Relaxed structures: amorphous Sb15Ge12Te42Se31

A learned potential made each cell by melting and quenching, and DFT then relaxed it at 0 K.

A cell of the glass, with its volume free (Ge12Sb14Se30Te41), relaxed in r2SCAN+rVV10:
97
Lattice="14.8048 0 0 0 14.8048 0 0 0 14.8048" pbc="T T T"
Se 4.376 4.068 0.121
Se 5.182 0.579 0.229
Sb 9.653 11.029 0.237
Se 1.359 1.974 0.313
Se 2.274 12.611 0.273
Se 8 13.064 0.376
Te 8.225 5.342 0.488
Ge 3.346 10.326 0.526
Se 1.191 9.178 0.797
Ge 2.245 7.051 0.893
Te 5.945 11.496 0.897
Te 12.065 0.056 1.234
Sb 11.554 5.686 1.223
Te 12.839 8.197 1.314
Se 4.543 7.289 1.542
Ge 2.583 3.546 1.615
Te 8.521 9.143 1.945
Te 7.513 3.325 2.338
Se 1.235 5.428 2.319
Te 13.328 3.91 2.647
Te 0.358 0.357 2.952
Te 10.799 12.274 2.971
Te 14.087 11.425 3.132
Se 3.833 2.637 3.397
Se 10.201 6.207 3.42
Se 3.912 13.577 3.414
Se 11.432 2.462 3.688
Sb 2.064 10.565 3.728
Sb 8.878 14.313 3.702
Ge 9.551 3.989 3.863
Ge 4.67 7.403 3.953
Sb 13.245 8.814 4.083
Se 6.881 6.711 4.348
Te 10.059 9.956 4.315
Se 1.072 8.291 4.509
Se 7.396 12.365 4.536
Sb 2.595 0.719 4.64
Se 4.725 9.693 4.637
Se 6.51 1.297 4.925
Te 13.835 13.737 4.943
Ge 5.673 13.921 4.917
Se 3.351 6.018 5.304
Te 0.585 3.493 5.742
Sb 5.683 4.825 5.817
Te 10.096 0.204 6.231
Se 8.75 3.932 6.151
Se 2.026 11.609 6.152
Te 12.369 5.656 6.491
Te 13.665 1.555 6.792
Se 8.949 7.868 6.821
Sb 3.59 9.743 7.067
Ge 9.959 5.703 7.316
Te 9.95 12.488 7.361
Te 12.493 10.303 7.461
Te 4.828 13.692 7.498
Te 4.231 2.593 7.793
Sb 6.69 1.168 7.922
Te 0.681 14.552 7.87
Te 14.198 8.117 8.048
Te 5.891 11.195 8.023
Te 5.923 6.523 8.149
Te 1.13 4.741 8.175
Te 10.23 9.165 8.64
Sb 13.314 4.299 9.162
Se 1.969 11.458 9.467
Te 9.403 4.832 9.743
Ge 10.707 13.4 9.721
Ge 0.861 9.39 9.81
Te 10.533 1.223 9.851
Te 4.954 4.59 9.902
Te 1.87 1.021 10.037
Se 2.527 7.654 10.084
Se 12.865 12.668 10.34
Sb 8.243 7.274 10.533
Te 13.106 6.733 10.593
Te 6.316 1.142 10.844
Se 9.08 12.844 11.387
Ge 8.666 0.397 11.507
Te 14.578 3.248 11.717
Se 4.389 13.185 11.987
Sb 13.103 14.788 11.961
Te 5.989 6.388 12.078
Se 0.007 9.419 12.101
Se 0.948 14.524 12.11
Sb 2.12 11.876 12.153
Ge 2.044 8.17 12.336
Te 12.658 4.939 12.865
Te 9.725 7.633 12.934
Se 3.824 9.64 12.92
Te 7.434 4.005 12.964
Se 2.081 6.145 13.492
Sb 3.539 1.982 13.605
Te 7.585 9.333 13.768
Te 8.832 1.402 13.965
Te 12.806 12.976 14.109
Te 11.466 2.211 14.275
Ge 4.477 13.232 14.358

A cell of the glass, with its volume free (Ge12Sb16Se32Te43), relaxed in r2SCAN+rVV10:
103
Lattice="15.0541 0 0 0 15.0541 0 0 0 15.0541" pbc="T T T"
Te 14.442 4.091 0.014
Ge 11.694 9.338 0.545
Sb 2.795 11.558 0.898
Te 5.487 2.558 0.978
Te 8.79 6.18 1.081
Se 14.052 9.492 1.23
Te 4.952 13.38 1.339
Te 1.473 0.733 1.546
Se 13.358 13.359 1.537
Se 8.682 13.568 1.456
Se 4.21 9.483 1.68
Te 12.169 1.903 2.038
Te 13.673 5.854 1.951
Sb 7.063 11.56 1.981
Se 10.284 9.883 2.394
Te 7.642 2.014 2.64
Ge 14.249 11.407 2.594
Sb 3.906 1.262 2.967
Te 10.429 5.661 3.238
Se 1.489 11.666 3.22
Sb 10.496 13.112 3.294
Te 14.806 1.865 3.482
Sb 5.116 5.112 3.504
Te 1.062 6.089 3.487
Se 7.119 8.161 3.639
Sb 12.017 8.67 3.951
Te 10.642 0.927 4.069
Se 3.161 3.476 4.195
Se 7.165 3.801 4.494
Se 13.013 11.131 4.616
Te 4.792 12.113 4.647
Te 0.591 8.362 4.8
Se 8.653 12.277 4.958
Sb 8.743 6.746 5.272
Te 14.022 14.677 5.266
Ge 5.753 8.347 5.562
Se 3.954 9.893 5.699
Te 12.597 5.215 5.934
Se 4.78 6.179 5.918
Sb 1.816 14.537 5.931
Se 10.475 8.574 6.034
Te 6.323 13.719 6.335
Sb 14.421 3.099 6.733
Te 10.211 4.089 6.868
Se 1.444 12.261 7.06
Ge 14.105 12.631 7.194
Se 10.892 14.286 7.224
Se 7.306 9.027 7.28
Sb 9.83 11.905 7.302
Te 14.81 7.343 7.448
Sb 3.757 2.304 7.643
Te 1.304 5.009 7.592
Te 13.136 10.196 7.806
Se 1.355 1.211 7.953
Te 4.279 14.556 8.066
Te 7.176 3.582 8.211
Te 1.873 9.008 8.548
Se 7.913 12.645 8.899
Ge 11.308 4.141 9.246
Ge 5.867 8.977 9.162
Te 13.299 2.426 9.251
Se 4.341 10.834 9.264
Te 4.662 6.696 9.487
Te 7.474 1.101 9.625
Te 13.972 13.534 9.818
Sb 11.246 14.559 9.802
Se 4.005 3.217 10.066
Te 7.116 5.513 10.197
Te 12.583 6.207 10.166
Te 10.614 8.11 10.332
Sb 13.501 10.74 10.54
Te 9.795 12.232 10.657
Se 0.793 9.476 10.759
Se 2.171 13.092 10.78
Se 9.824 3.4 10.963
Se 7.114 9.523 11.123
Se 0.796 5.328 11.262
Sb 1.766 2.862 11.351
Ge 5.247 11 11.494
Ge 4.043 14.669 11.512
Se 5.964 13.149 12.012
Te 6.544 1.739 12.13
Te 9.392 7.405 12.725
Ge 1.113 13.751 12.763
Te 11.547 3.717 12.92
Sb 3.565 6.127 12.923
Te 13.573 7.941 12.984
Se 3.745 9.84 12.978
Te 14.539 0.718 13.177
Te 12.05 14.626 13.166
Ge 0.167 6.055 13.484
Se 15.051 11.726 13.472
Te 8.585 0.571 13.587
Te 3.209 3.407 13.706
Se 11.246 11.036 13.946
Se 2.923 14.701 13.917
Ge 13.008 12.546 14.382
Te 7.57 10.389 14.511
Te 5.8 6.539 14.607
Sb 11.404 6.814 14.605
Ge 5.339 9.102 14.646
Se 1.918 7.121 14.673
Te 9.623 2.882 14.822

A cell of the glass, with its volume free (Ge12Sb14Se30Te41), relaxed in r2SCAN+rVV10:
97
Lattice="14.7944 0 0 0 14.7944 0 0 0 14.7944" pbc="T T T"
Te 4.172 1.678 0.602
Sb 9.471 4.412 0.631
Sb 3.871 13.3 0.591
Sb 4.111 5.126 0.73
Te 13.036 14.766 0.927
Sb 14.126 5.436 1.012
Sb 12.793 9.216 1.021
Te 7.057 12.79 1.196
Se 4.899 7.543 1.439
Te 7.619 1.964 1.664
Sb 3.016 9.292 1.778
Te 14.786 11.087 1.891
Sb 1.735 1.933 1.985
Se 1.869 4.935 2.049
Te 11.345 3.522 2.515
Se 10.919 11.54 2.546
Se 1.468 14.016 2.682
Se 9.287 6.25 2.941
Te 8.017 8.494 2.9
Te 9.768 1.095 3.198
Te 5.858 3.449 3.349
Se 4.555 10.893 3.297
Sb 13.105 12.884 3.294
Se 12.494 7.996 3.363
Te 8.06 13.173 3.747
Ge 11.327 9.873 4.259
Se 2.659 2.245 4.395
Se 5.897 14.444 4.433
Sb 8.114 4.508 4.646
Se 2.733 7.968 4.641
Te 13.546 1.917 4.754
Sb 2.423 14.491 5.051
Te 14.677 4.409 5.237
Te 9.033 9.252 5.328
Ge 0.04 9.556 5.268
Ge 3.463 10.156 5.265
Se 12.797 11.076 5.69
Se 1.583 11.49 5.85
Te 4.347 4.701 6.014
Te 6.627 6.262 6.285
Te 14.771 0.22 6.521
Se 10.691 4.572 6.484
Sb 10.603 1.96 6.727
Ge 6.481 14.747 6.729
Te 2.191 6.678 6.908
Se 10.179 13.589 6.914
Ge 12.942 5.024 7.075
Te 7.693 2.26 7.245
Te 5.151 10.153 7.285
Te 7.818 12.614 7.374
Te 12.43 7.515 7.573
Te 0.14 8.664 7.944
Se 4.432 14.6 7.922
Te 2.167 3.112 8.096
Se 10.164 10.211 8.524
Se 13.326 12.282 8.538
Ge 10.98 12.392 8.846
Se 11.659 1.829 9.136
Sb 4.883 2.163 9.188
Ge 13.071 3.759 9.212
Te 3.076 10.108 9.158
Te 7.669 7.751 9.822
Se 1.652 13.756 9.785
Te 2.142 5.699 9.851
Se 5.763 4.873 10.134
Te 0.483 2.827 10.288
Te 7.476 1.018 10.43
Te 8.298 10.3 10.447
Ge 14.403 12.869 10.52
Te 12.269 5.754 10.727
Se 9.892 13.481 10.663
Te 3.531 7.982 10.83
Sb 8.158 3.849 11.219
Se 3.738 1.891 11.543
Se 0.239 10.921 11.742
Sb 2.524 12.256 11.821
Te 9.152 6.795 11.989
Se 13.329 14.38 12.014
Ge 4.729 3.994 12.081
Ge 11.366 13.013 12.479
Te 11.531 10.404 12.784
Te 5.524 12.963 12.949
Ge 12.094 4.523 13.004
Te 7.505 0.071 13.068
Se 3.121 5.425 13.092
Se 10.338 2.902 13.157
Se 6.709 3.688 13.397
Te 6.866 9.852 13.354
Te 1.629 14.244 13.749
Se 14.197 3.721 13.836
Te 7.141 7.145 13.875
Ge 14.21 12.693 14.209
Se 3.304 10.738 14.394
Te 9.202 10.906 14.413
Se 11.419 6.229 14.556
Te 0.247 7.838 14.629
Te 10.49 14.172 14.674

A cell of the glass, with its volume free (Ge12Sb16Se32Te43), relaxed in r2SCAN+rVV10:
103
Lattice="15.0266 0 0 0 15.0266 0 0 0 15.0266" pbc="T T T"
Ge 12.322 13.956 0.133
Te 6.249 3.883 0.187
Te 11.209 7.958 0.337
Te 3.177 13.348 0.63
Se 8.549 12.944 0.863
Te 9.75 5.788 1.161
Sb 4.405 0.73 1.391
Se 2.157 7.839 1.403
Te 12.459 2.91 1.505
Te 2.791 4.276 1.578
Te 0.158 11.386 1.583
Sb 5.706 11.579 2.046
Te 14.82 0.916 2.195
Sb 10.496 11.599 2.226
Se 12.117 13.647 2.446
Se 8.972 1.269 2.735
Sb 14.524 8.901 2.77
Ge 8.271 14.023 2.944
Te 7.248 9.202 2.96
Te 1.727 13.95 3.065
Te 14.017 5.023 3.184
Se 5.961 13.901 3.455
Sb 3.627 8.312 3.568
Se 3.66 10.923 3.621
Sb 1.198 3.168 3.694
Te 6.542 4.787 4.009
Te 10.83 7.865 4.089
Se 9.466 12.586 4.424
Te 12.459 10.116 4.454
Se 10.234 4.127 4.691
Ge 9.665 1.798 4.958
Se 2.435 5.457 4.971
Te 3.834 1.676 5.13
Te 1.128 8.544 5.061
Ge 4.409 4.229 5.351
Se 11.671 0.656 5.467
Ge 7.312 9.272 5.544
Te 14.919 14.467 5.726
Sb 13.407 6.217 5.79
Se 6.834 11.451 6.344
Se 3.993 13.487 6.263
Se 5.568 7.852 6.365
Te 9.454 7.958 6.434
Te 14.808 2.087 6.585
Sb 7.733 4.471 6.558
Te 7.746 1.653 6.664
Te 0.91 11.168 6.709
Sb 4.294 10.953 6.835
Te 11.544 4.433 7.016
Se 12.281 12.453 7.366
Te 2.424 2.014 7.49
Ge 11.307 14.611 7.599
Te 0.387 5.39 7.7
Te 5.113 4.349 7.869
Sb 9.953 11.46 7.994
Se 9.047 13.927 7.96
Te 13.003 8.984 8.202
Te 0.511 13.482 8.401
Sb 3.421 14.025 8.705
Sb 6.244 7.234 8.888
Sb 0.732 9.33 8.884
Se 12.316 0.678 9.416
Se 3.794 7.891 9.372
Se 7.235 9.684 9.508
Se 4.024 11.58 9.487
Te 13.415 4.893 9.624
Te 5.907 1.531 9.808
Ge 12.384 7.304 10.073
Te 10.119 2.041 10.193
Se 10.003 7.068 10.235
Se 10.321 11.252 10.589
Te 0.639 1.479 10.728
Te 1.068 11.491 10.766
Te 7 14.068 10.751
Te 7.47 3.566 10.858
Ge 9.127 9.241 10.867
Se 13.527 11.734 11.047
Te 2.562 4.384 11.09
Ge 3.692 6.682 11.464
Te 2.723 0.189 12.04
Se 13.278 8.374 11.991
Te 9.346 0.233 12.063
Se 5.963 6.749 12.164
Sb 5.94 9.386 12.451
Te 13.626 1.568 12.621
Sb 4.38 2.653 12.634
Se 2.097 7.964 12.69
Se 11.584 4.887 12.804
Te 5.677 13.323 13.043
Se 8.432 9.258 13.145
Ge 13.515 11.708 13.389
Ge 12.806 6.739 13.661
Te 8.656 4.458 13.927
Se 11.26 12.123 14.012
Ge 13.281 3.718 14.107
Se 14.556 13.66 14.264
Se 14.783 5.561 14.35
Te 6.443 0.998 14.485
Se 14.467 9.823 14.526
Te 11.034 1.134 14.584
Sb 2.815 9.599 14.616
Te 2.396 2.213 14.764
Se 5.334 9.03 15.013

A cell of the glass, with its volume free (Ge12Sb14Se30Te41), relaxed in r2SCAN+rVV10:
97
Lattice="14.76 0 0 0 14.76 0 0 0 14.76" pbc="T T T"
Te 5.601 3.464 0.149
Te 6.636 10.53 0.308
Se 11.721 1.717 0.78
Te 3.87 10.956 1.044
Se 9.492 8.581 1.145
Se 8.595 5.103 1.292
Te 1.103 12.553 1.277
Te 2.767 3.672 1.47
Se 13.767 9.407 1.495
Te 1.502 7.458 1.798
Te 11.75 12.699 2.275
Te 8.519 1.616 2.439
Se 2.411 14.358 2.497
Ge 9.706 6.716 2.675
Se 8.272 12.31 2.804
Se 11.978 6.089 2.913
Te 6.3 13.932 2.992
Te 3.73 6.516 3.238
Te 0.526 3.647 3.274
Ge 12.777 8.302 3.392
Sb 14.483 0.521 3.571
Sb 3.971 12.265 3.93
Te 4.509 2.151 3.997
Sb 10.019 14.15 3.974
Se 9.246 3.392 4.129
Sb 7.033 4.825 4.07
Te 13.785 12.462 4.12
Te 5.868 10.067 4.29
Se 11.008 9.428 4.42
Te 1.606 10.09 4.45
Se 8.387 7.005 4.615
Se 12.064 1.364 4.65
Ge 3.787 8.622 4.838
Te 0.046 7.704 4.909
Ge 2.154 2.8 5.155
Sb 6.974 13.461 5.822
Te 1.052 0.633 6.06
Ge 5.69 2.306 6.34
Te 4.283 13.497 6.533
Se 7.674 1.031 6.64
Se 6.402 4.547 6.65
Te 2.397 4.977 6.638
Te 10.414 12.923 6.787
Se 13.621 3.814 6.869
Sb 12.405 0.2 6.981
Sb 11.859 10.047 6.963
Se 10.107 5.342 7.229
Se 3.608 8.052 7.166
Te 0.488 11.363 7.262
Se 9.554 9.15 7.752
Se 4.105 1.643 7.991
Sb 3.242 10.56 8.034
Ge 11.633 3.817 8.161
Se 10.692 1.654 8.307
Se 13.062 7.997 8.412
Te 6.453 10.947 8.469
Sb 14.664 5.144 8.83
Sb 3.67 4.006 8.996
Sb 10.695 7.151 9.046
Te 6.832 7.008 9.233
Te 14.58 12.932 9.525
Te 5.639 13.357 9.821
Se 7.975 3.392 9.896
Te 11.948 11.682 10.042
Te 1.306 2.938 10.152
Se 12.415 4.659 10.24
Te 2.797 12.965 10.237
Te 3.309 6.969 10.507
Se 8.949 14.498 10.547
Te 6.631 9.418 10.81
Te 3.028 9.89 10.762
Ge 7.372 5.328 11.213
Sb 13.872 9.893 11.239
Te 5.085 1.253 11.525
Ge 7.741 1.606 11.5
Te 9.663 10.479 11.465
Se 12.015 1.148 11.98
Ge 8.697 12.771 12.205
Te 1.227 6.464 12.263
Te 9.499 6.293 12.378
Te 6.139 12.106 12.527
Se 12.436 8.204 12.639
Te 5.083 5.121 12.691
Se 13.958 11.515 13.321
Sb 1.706 3.249 13.517
Ge 10.467 0.841 13.733
Se 8.468 2.162 13.673
Ge 13.338 1.97 13.797
Te 2.907 12.62 13.77
Se 0.645 0.85 13.875
Se 14.067 4.225 13.88
Te 5.875 7.916 14.111
Te 2.182 8.401 14.051
Te 4.42 0.881 14.178
Se 9.778 13.36 14.236
Sb 12.026 10.117 14.388
Ge 8.3 6.974 14.571

A cell of the glass, with its volume free (Ge12Sb16Se32Te43), relaxed in r2SCAN+rVV10:
103
Lattice="15.1507 0 0 0 15.1507 0 0 0 15.1507" pbc="T T T"
Sb 6.64 13.951 0.007
Sb 9.141 1.934 0.067
Te 14.358 3.473 0.497
Se 12.16 8.031 0.575
Se 11.616 1.354 0.844
Se 8.949 14.56 1.017
Te 15.043 0.703 1.141
Te 2.801 5.824 1.162
Te 6.954 5.526 1.441
Se 11.663 11.61 1.488
Sb 0.259 6.977 1.62
Se 0.752 9.529 1.6
Te 3.439 1.276 1.744
Sb 11.47 5.732 1.68
Te 4.099 11.665 1.719
Te 0.576 13.017 1.831
Se 8.805 9.037 2.177
Ge 11.157 9.401 2.186
Ge 9.055 6.678 2.555
Te 5.742 0.202 2.954
Ge 2.686 9.863 2.953
Se 3.996 7.847 3.167
Te 6.926 3.421 3.299
Sb 13.454 12.047 3.331
Te 9.654 2.926 3.549
Se 13.022 2.824 3.666
Te 1.591 0.936 3.77
Se 12.431 14.38 3.944
Sb 0.677 3.698 3.952
Te 4.408 13.233 4.141
Se 12.147 8.771 4.241
Se 9.023 12.465 4.251
Te 0.16 6.93 4.458
Ge 2.718 6.581 4.812
Te 6.426 9.79 4.785
Se 3.255 4.321 4.853
Se 8.847 6.706 4.92
Se 2.188 10.721 5.126
Ge 10.849 13.429 5.46
Ge 9.568 4.545 5.62
Sb 10.351 9.743 5.942
Ge 13.005 2.991 5.956
Sb 6.986 12.312 5.984
Ge 4.203 9.822 6.097
Se 0.079 3.588 6.517
Se 11.911 11.697 6.686
Se 11.616 4.728 6.84
Te 4.782 1.92 7.005
Te 5.954 5.595 6.98
Te 10.07 0.16 7.067
Te 3.434 7.563 7.105
Te 2.348 0.675 7.199
Se 7.986 3.943 7.317
Ge 12.533 0.996 7.365
Se 14.155 14.399 7.553
Te 11.528 8.162 8.039
Se 4.625 11.157 8.013
Te 7.696 7.539 8.125
Se 8.352 11.45 8.251
Te 6.241 15.133 8.414
Ge 6.583 9.906 8.786
Te 14.627 10.473 8.982
Te 14.281 5.679 9.21
Te 2.461 5.194 9.547
Se 12.431 1.936 9.577
Ge 14.583 3.064 9.599
Te 1.739 1.66 9.699
Te 9.896 9.464 9.941
Te 5.133 4.61 10.232
Se 2.456 7.675 10.211
Sb 14.256 14.49 10.221
Te 0.978 12.306 10.38
Te 4.462 14.682 10.514
Te 11.743 13.087 10.706
Te 10.425 4.937 10.887
Se 6.044 9.497 11.031
Sb 13.469 9.085 11.125
Sb 7.041 6.957 11.341
Ge 14.962 5.578 11.784
Sb 6.763 0.632 11.879
Se 14.932 3.176 11.992
Te 7.998 4.128 12.044
Te 9.868 7.714 12.227
Te 12.481 11.325 12.645
Sb 1.837 7.131 12.66
Se 7.493 13.402 12.657
Se 9.969 1.235 12.801
Se 0.21 9.16 12.921
Te 4.841 4.395 13.014
Te 4.644 11.67 13.025
Sb 12.005 3.966 13.211
Se 13.233 6.263 13.275
Te 9.161 10.387 13.414
Te 2.941 14.102 13.538
Te 14.28 15.012 13.6
Te 5.551 7.174 13.796
Sb 0.692 12.455 14.026
Sb 11.348 14.619 14.223
Se 6.024 1.212 14.384
Se 2.936 10.37 14.424
Te 1.689 3.981 14.527
Te 6.675 10.039 14.526
Se 10.087 4.929 14.773
